Relaxed structures: Fe(110) on MgO(001) (rock salt structure)

The metal film is strained to fit the substrate, and the learned potential PET-MAD placed it. DFT then relaxed the substrate's upper half and the film's two nearest planes, with the rest of the film rigid.

The substrate's slab alone (36 Mg and 36 O atoms), relaxed in r2SCAN+rVV10:
72
Lattice="2.9665 5.9329 0 -11.8659 2.9665 0 0 0 25.3404" pbc="T T F"
Mg 0 0 5.54
O -4.45 1.483 5.5
O -1.483 1.483 5.5
Mg -8.899 2.966 5.54
Mg -5.933 2.966 5.54
Mg -2.967 2.966 5.54
Mg 0 2.966 5.54
O -10.383 4.45 5.5
O -7.416 4.45 5.5
O -4.45 4.45 5.5
O -1.483 4.45 5.5
O 1.483 4.45 5.5
Mg -8.899 5.933 5.54
Mg -5.933 5.933 5.54
Mg -2.967 5.933 5.54
Mg 0 5.933 5.54
O -7.416 7.416 5.5
O -4.45 7.416 5.5
O 0 0 7.622
Mg -4.45 1.483 7.622
Mg -1.483 1.483 7.622
O -8.899 2.966 7.622
O -5.933 2.966 7.622
O -2.967 2.966 7.622
O 0 2.966 7.622
Mg -10.383 4.45 7.622
Mg -7.416 4.45 7.622
Mg -4.45 4.45 7.622
Mg -1.483 4.45 7.622
Mg 1.483 4.45 7.622
O -8.899 5.933 7.622
O -5.933 5.933 7.622
O -2.967 5.933 7.622
O 0 5.933 7.622
Mg -7.416 7.416 7.622
Mg -4.45 7.416 7.622
Mg 0 0 9.72
O -4.45 1.483 9.72
O -1.483 1.483 9.72
Mg -8.899 2.966 9.72
Mg -5.933 2.966 9.72
Mg -2.967 2.966 9.72
Mg 0 2.966 9.72
O -10.383 4.45 9.72
O -7.416 4.45 9.72
O -4.45 4.45 9.72
O -1.483 4.45 9.72
O 1.483 4.45 9.72
Mg -8.899 5.933 9.72
Mg -5.933 5.933 9.72
Mg -2.967 5.933 9.72
Mg 0 5.933 9.72
O -7.416 7.416 9.72
O -4.45 7.416 9.72
O 0 0 11.841
Mg -4.45 1.483 11.801
Mg -1.483 1.483 11.801
O -8.899 2.966 11.841
O -5.933 2.966 11.841
O -2.967 2.966 11.841
O 0 2.966 11.841
Mg -10.383 4.45 11.801
Mg -7.416 4.45 11.801
Mg -4.45 4.45 11.801
Mg -1.483 4.45 11.801
Mg 1.483 4.45 11.801
O -8.899 5.933 11.841
O -5.933 5.933 11.841
O -2.967 5.933 11.841
O 0 5.933 11.841
Mg -7.416 7.416 11.801
Mg -4.45 7.416 11.801

The strained film alone (56 Fe atoms), relaxed in r2SCAN+rVV10:
56
Lattice="2.9665 5.9329 0 -11.8659 2.9665 0 0 0 25.3404" pbc="T T F"
Fe -1.885 0.761 14.109
Fe -4.215 1.82 14.109
Fe 0.658 2.032 14.109
Fe -6.546 2.88 14.109
Fe -1.673 3.091 14.109
Fe -8.877 3.939 14.109
Fe -4.003 4.151 14.109
Fe 0.87 4.363 14.109
Fe -6.334 5.21 14.109
Fe -1.461 5.422 14.109
Fe -8.665 6.27 14.109
Fe -3.792 6.482 14.109
Fe -6.122 7.541 14.109
Fe -8.453 8.601 14.109
Fe -0.609 1.393 16.112
Fe -7.813 2.24 16.112
Fe -2.94 2.452 16.112
Fe -10.144 3.3 16.112
Fe -5.271 3.512 16.112
Fe -0.397 3.724 16.112
Fe -7.601 4.571 16.112
Fe -2.728 4.783 16.112
Fe 2.145 4.995 16.112
Fe -9.932 5.631 16.112
Fe -5.059 5.843 16.112
Fe -0.185 6.055 16.112
Fe -7.39 6.902 16.112
Fe -2.516 7.114 16.112
Fe -1.88 0.763 18.14
Fe -4.21 1.823 18.14
Fe 0.663 2.035 18.14
Fe -6.541 2.882 18.14
Fe -1.668 3.094 18.14
Fe -8.872 3.942 18.14
Fe -3.998 4.154 18.14
Fe 0.875 4.365 18.14
Fe -6.329 5.213 18.14
Fe -1.456 5.425 18.14
Fe -8.66 6.272 18.14
Fe -3.787 6.484 18.14
Fe -6.117 7.544 18.14
Fe -8.448 8.603 18.14
Fe -0.608 1.399 20.159
Fe -7.813 2.247 20.159
Fe -2.939 2.458 20.159
Fe -10.143 3.306 20.159
Fe -5.27 3.518 20.159
Fe -0.396 3.73 20.159
Fe -7.601 4.577 20.159
Fe -2.727 4.789 20.159
Fe 2.146 5.001 20.159
Fe -9.931 5.637 20.159
Fe -5.058 5.849 20.159
Fe -0.184 6.061 20.159
Fe -7.389 6.908 20.159
Fe -2.515 7.12 20.159
